Relaxed structures: Pnma Mg2SiO4(101) on Fd-3m MgAl2O4(100)

1 cell of Mg2SiO4(101) on 2 of MgAl2O4(100), with [010] along [011]; the film is strained by +2.1% and −4.0% in the plane and +0.6% along its normal. The learned potential PET-MAD placed the film on the substrate, for up to three pairs of terminations. DFT then relaxed up to 6 Å on each side of the interface, with the rest of the substrate held and the rest of the film rigid, and the same atoms of each slab alone.

The interface (36 Al, 58 Mg, 152 O and 20 Si atoms), relaxed in r2SCAN+rVV10:
266
Lattice="5.7005 0 0 0 11.401 0 0 0 56" pbc="T T F"
O 1.285 3.203 7.584
O 1.285 8.903 7.584
O 4.088 4.568 8.133
O 4.088 10.269 8.133
Al 5.66 3.941 8.218
Al 5.66 9.642 8.218
Mg 2.751 3.095 8.755
Mg 2.751 8.796 8.755
O 5.614 1.124 9.829
O 5.614 6.825 9.829
O 2.785 1.272 9.934
Al 4.183 5.614 9.867
O 2.785 6.973 9.934
Al 4.183 11.314 9.867
O 0.094 4.374 9.959
O 0.094 10.075 9.959
Al 1.347 0.054 10.193
O 2.715 4.439 10.204
Al 1.347 5.754 10.193
O 2.715 10.139 10.204
Mg 0.008 2.702 10.998
Mg 0.008 8.403 10.998
O 4.086 0.012 11.877
O 4.086 5.713 11.877
O 1.56 0.078 11.996
Al 2.87 1.448 12.021
Al 2.835 4.282 12.041
O 1.56 5.779 11.996
Al 2.87 7.149 12.021
Al 2.835 9.983 12.041
O 1.573 2.844 12.144
O 4.125 2.849 12.121
O 1.573 8.545 12.144
O 4.125 8.55 12.121
Mg 5.639 5.698 13.044
Mg 5.639 11.399 13.044
O 2.85 1.578 13.935
O 2.85 4.122 13.935
O 2.85 7.279 13.935
O 2.85 9.823 13.935
Al 1.425 2.85 14.043
Al 4.275 2.85 14.043
Al 1.425 8.551 14.043
Al 4.275 8.551 14.043
O 0 1.578 14.152
O 0 4.122 14.152
O 0 7.279 14.152
O 0 9.823 14.152
Mg 2.85 0 15.051
Mg 2.85 5.7 15.051
O 1.272 2.85 15.95
O 4.429 2.85 15.95
O 1.272 8.551 15.95
O 4.429 8.551 15.95
Al 0 1.425 16.059
Al 0 4.275 16.059
Al 0 7.126 16.059
Al 0 9.976 16.059
O 1.272 0 16.167
O 4.429 0 16.167
O 1.272 5.7 16.167
O 4.429 5.7 16.167
Mg 2.85 2.85 17.066
Mg 2.85 8.551 17.066
O 0 1.272 17.966
O 0 4.429 17.966
O 0 6.972 17.966
O 0 10.129 17.966
Al 1.425 0 18.074
Al 4.275 0 18.074
Al 1.425 5.7 18.074
Al 4.275 5.7 18.074
O 2.85 1.272 18.183
O 2.85 4.429 18.183
O 2.85 6.972 18.183
O 2.85 10.129 18.183
Mg 0 2.85 19.082
Mg 0 8.551 19.082
O 1.578 0 19.981
O 4.122 0 19.981
O 1.578 5.7 19.981
O 4.122 5.7 19.981
Al 2.85 1.425 20.09
Al 2.85 4.275 20.09
Al 2.85 7.126 20.09
Al 2.85 9.976 20.09
O 1.578 2.85 20.198
O 4.122 2.85 20.198
O 1.578 8.551 20.198
O 4.122 8.551 20.198
Mg 5.69 5.645 21.105
Mg 0.005 11.365 21.088
O 2.871 1.568 22.01
O 2.851 4.136 22.023
O 2.847 7.263 22.009
O 2.848 9.808 21.991
O 5.674 1.584 22.127
Al 1.432 2.862 22.109
Al 4.27 2.871 22.124
O 5.646 7.283 22.133
Al 1.407 8.547 22.076
Al 4.256 8.567 22.105
O 5.663 9.817 22.244
O 0.004 4.102 22.282
Mg 2.991 11.337 23.112
Mg 2.874 5.697 23.247
Al 0.04 1.342 23.933
Al 5.636 7.073 23.936
O 1.26 8.493 23.89
O 1.293 2.762 23.969
O 4.431 2.729 24.126
O 1.379 0.12 24.194
O 4.529 5.673 24.233
O 4.441 8.532 24.207
O 4.561 0 24.323
Al 5.699 4.212 24.308
Al 0.147 9.996 24.278
O 1.269 5.88 24.396
Mg 2.769 2.016 25.012
Mg 2.651 8.552 25.211
O 0.57 4.152 26.021
O 0.951 9.748 26.017
Al 1.211 5.8 26.277
O 2.098 7.335 26.553
O 2.082 1.45 26.754
Al 1.457 11.179 26.919
O 5.273 6.431 27.533
Mg 0.463 8.373 27.494
Mg 1.327 3.24 27.574
O 5.68 11.26 27.858
O 1.767 5.369 27.962
O 2.736 10.677 28.113
Mg 3.168 6.84 28.319
Mg 3.056 1.264 28.637
Si 0.287 5.463 28.71
O 2.927 3.197 28.767
O 5.626 3.9 28.837
O 4.299 8.596 28.904
O 1.696 8.47 29.077
Si 2.966 9.504 29.263
Si 0.101 0.235 29.397
O 1.386 1.174 29.747
O 4.534 1.127 29.862
Si 3.055 4.037 30.117
O 3.174 5.707 30.072
O 0.239 6.24 30.139
Mg 0.131 8.41 30.408
Mg 0.152 2.762 30.514
O 0.174 10.46 30.549
O 3.026 10.163 30.772
O 1.749 3.824 31.116
O 4.268 3.715 31.187
Mg 1.668 5.851 31.544
Mg 1.623 0.089 31.56
Mg 4.443 0.067 31.608
Mg 4.512 5.756 31.57
O 1.453 7.903 32.047
O 4.617 7.895 32.038
O 0.192 1.421 32.201
O 3.03 1.149 32.57
Mg 3.031 8.909 32.744
Mg 3.025 3.239 32.773
O 3.047 5.431 32.984
O 0.187 5.893 33.03
Si 0.186 7.546 33.023
O 1.759 10.538 33.468
O 4.314 10.538 33.469
Si 0.186 2.133 33.64
Si 3.036 0.09 33.839
O 1.463 3.087 34.009
O 4.608 3.085 34.011
O 3.035 7.732 34.448
Si 3.037 6.079 34.455
O 0.187 8.217 34.49
Mg 0.187 4.713 34.718
Mg 0.186 10.414 34.705
O 0.187 1.075 34.915
O 3.036 0.781 35.297
O 1.76 5.753 35.427
O 4.314 5.755 35.427
Mg 1.612 2.14 35.897
Mg 4.461 2.139 35.899
Mg 1.61 7.837 35.899
Mg 4.462 7.84 35.898
O 1.463 9.924 36.369
O 4.609 9.922 36.37
O 0.186 3.495 36.5
O 3.036 3.2 36.882
Mg 3.036 5.264 37.091
Mg 3.036 10.965 37.077
O 3.037 7.458 37.306
O 0.187 7.945 37.348
Si 0.186 9.598 37.341
O 1.759 1.189 37.787
O 4.314 1.189 37.788
Si 0.186 4.185 37.958
Si 3.036 2.142 38.157
O 1.463 5.139 38.327
O 4.608 5.137 38.33
Si 3.037 8.131 38.773
O 3.035 9.784 38.766
O 0.187 10.27 38.809
Mg 0.186 1.065 39.023
Mg 0.187 6.766 39.036
O 0.187 3.127 39.233
O 3.036 2.833 39.616
O 1.76 7.805 39.746
O 4.314 7.807 39.745
Mg 1.612 4.192 40.216
Mg 4.461 4.191 40.217
Mg 1.61 9.889 40.217
Mg 4.462 9.892 40.216
O 1.463 0.575 40.687
O 4.609 0.573 40.688
O 0.186 5.547 40.818
O 3.036 5.253 41.201
Mg 3.036 1.616 41.395
Mg 3.036 7.316 41.409
O 3.037 9.511 41.625
Si 0.186 0.249 41.66
O 0.187 9.998 41.667
O 1.759 3.241 42.105
O 4.314 3.241 42.106
Si 0.186 6.237 42.276
Si 3.036 4.195 42.476
O 1.463 7.192 42.646
O 4.608 7.189 42.648
O 3.035 0.435 43.085
O 0.187 0.921 43.127
Si 3.037 10.183 43.092
Mg 0.186 3.117 43.342
Mg 0.181 8.798 43.377
O 0.194 5.163 43.527
O 3.05 4.912 43.899
O 1.761 9.837 44.058
O 4.303 9.845 44.075
Mg 1.643 6.207 44.498
Mg 4.466 6.189 44.545
Mg 1.599 0.504 44.565
Mg 4.403 0.577 44.576
O 4.666 2.669 44.948
O 1.538 2.569 44.982
O 0.221 7.491 45.187
O 3.054 7.233 45.589
Mg 3.029 9.34 45.727
Si 0.232 2.355 45.926
Mg 3.087 3.48 45.879
O 0.122 0.694 45.989
O 2.962 0.089 46.054
O 1.737 5.16 46.308
O 4.251 5.123 46.391
Si 0.269 8.119 46.685
Si 2.984 6.084 46.79
O 1.479 9.15 46.979
O 4.658 9.127 46.959
O 0.332 3.094 47.361
Mg 0.176 5.091 47.405
Mg 0.207 10.687 47.4
O 3.44 2.28 47.534
Si 2.959 0.728 47.613
O 0.003 7.03 47.879
O 1.48 0.535 48.317
O 2.892 6.582 48.292
O 4.258 0.049 48.424
Mg 4.052 8.019 48.428
Mg 5.375 1.655 48.452

The strained slab of Pnma Mg2SiO4(101) alone (40 Mg, 80 O and 20 Si atoms), relaxed in r2SCAN+rVV10:
140
Lattice="5.7005 0 0 0 11.401 0 0 0 34.56" pbc="T T F"
Mg 2.502 4.687 6.927
O 1.392 6.299 6.895
Mg 1.175 9.696 6.915
O 4.323 5.803 7
O 0.034 11.15 7.03
O 2.836 10.695 7.438
Si 0.099 5.615 7.714
O 0.588 4.062 7.797
Mg 3.023 1.237 7.925
Mg 3.064 7.048 7.933
O 3.183 3.233 7.978
O 4.335 8.587 8.338
O 1.81 8.595 8.376
Si 0.13 0.247 8.538
Si 3.119 9.613 8.637
O 1.397 1.206 8.933
O 4.583 1.171 9.02
O 2.966 5.63 9.33
O 0.101 6.246 9.274
Si 3.092 3.967 9.417
Mg 0.24 2.846 9.464
Mg 0.176 8.391 9.609
O 0.205 10.499 9.736
O 3.073 10.25 10.129
O 1.823 3.657 10.389
O 4.401 3.772 10.357
Mg 1.617 0.147 10.787
Mg 4.492 0.13 10.836
Mg 1.548 5.753 10.753
Mg 4.445 5.832 10.771
O 1.451 7.89 11.249
O 4.606 7.897 11.269
O 0.198 1.429 11.424
O 3.044 1.174 11.801
Mg 3.041 3.227 12.034
Mg 3.027 8.936 11.968
O 3.025 5.425 12.197
O 0.186 5.901 12.246
Si 0.185 7.554 12.239
O 1.757 10.546 12.684
O 4.312 10.546 12.685
Si 0.184 2.141 12.855
Si 3.035 0.098 13.055
O 1.462 3.095 13.225
O 4.606 3.093 13.227
Si 3.036 6.087 13.671
O 3.033 7.74 13.664
O 0.185 8.225 13.706
Mg 0.186 4.721 13.934
Mg 0.185 10.421 13.921
O 0.185 1.083 14.131
O 3.035 0.789 14.513
O 1.759 5.761 14.643
O 4.313 5.762 14.643
Mg 1.61 2.147 15.113
Mg 4.46 2.147 15.114
Mg 1.609 7.845 15.114
Mg 4.46 7.848 15.113
O 1.461 9.931 15.585
O 4.608 9.93 15.585
O 0.185 3.502 15.715
O 3.034 3.208 16.098
Mg 3.035 5.272 16.307
Mg 3.035 10.973 16.292
O 3.036 7.466 16.522
O 0.186 7.953 16.564
Si 0.185 9.606 16.557
O 1.757 1.197 17.002
O 4.312 1.197 17.003
Si 0.184 4.193 17.174
Si 3.035 2.15 17.373
O 1.462 5.147 17.543
O 4.606 5.145 17.546
Si 3.036 8.139 17.989
O 3.033 9.792 17.982
O 0.185 10.277 18.025
Mg 0.185 1.073 18.239
Mg 0.186 6.773 18.252
O 0.185 3.135 18.449
O 3.035 2.841 18.832
O 1.759 7.813 18.962
O 4.313 7.814 18.961
Mg 1.61 4.2 19.431
Mg 4.46 4.199 19.433
Mg 1.609 9.897 19.433
Mg 4.46 9.9 19.432
O 1.461 0.583 19.903
O 4.608 0.581 19.904
O 0.185 5.555 20.034
O 3.034 5.26 20.416
Mg 3.035 1.624 20.611
Mg 3.035 7.324 20.625
O 3.036 9.518 20.84
Si 0.185 0.257 20.875
O 0.186 10.005 20.883
O 1.757 3.249 21.321
O 4.312 3.249 21.322
Si 0.184 6.245 21.492
Si 3.035 4.202 21.692
O 1.462 7.199 21.862
O 4.606 7.197 21.864
O 3.033 0.443 22.301
O 0.185 0.929 22.343
Si 3.036 10.191 22.308
Mg 0.185 3.125 22.558
Mg 0.179 8.806 22.593
O 0.192 5.17 22.743
O 3.049 4.919 23.115
O 1.76 9.845 23.274
O 4.302 9.853 23.291
Mg 1.641 6.215 23.713
Mg 1.598 0.512 23.781
Mg 4.402 0.584 23.792
Mg 4.465 6.197 23.76
O 1.537 2.577 24.198
O 4.665 2.677 24.164
O 0.219 7.499 24.402
O 3.053 7.241 24.805
Mg 3.028 9.348 24.943
Si 0.231 2.363 25.142
Mg 3.086 3.488 25.095
O 0.12 0.702 25.205
O 2.96 0.097 25.269
O 1.735 5.168 25.524
O 4.249 5.131 25.607
Si 0.267 8.126 25.901
Si 2.983 6.092 26.006
O 4.656 9.135 26.175
O 1.478 9.158 26.195
O 0.331 3.102 26.577
Mg 0.175 5.099 26.621
Mg 0.206 10.695 26.615
O 3.439 2.288 26.75
Si 2.957 0.735 26.829
O 0.001 7.037 27.095
O 1.479 0.543 27.533
O 2.891 6.59 27.508
O 4.257 0.057 27.64
Mg 4.051 8.027 27.644
Mg 5.374 1.663 27.668
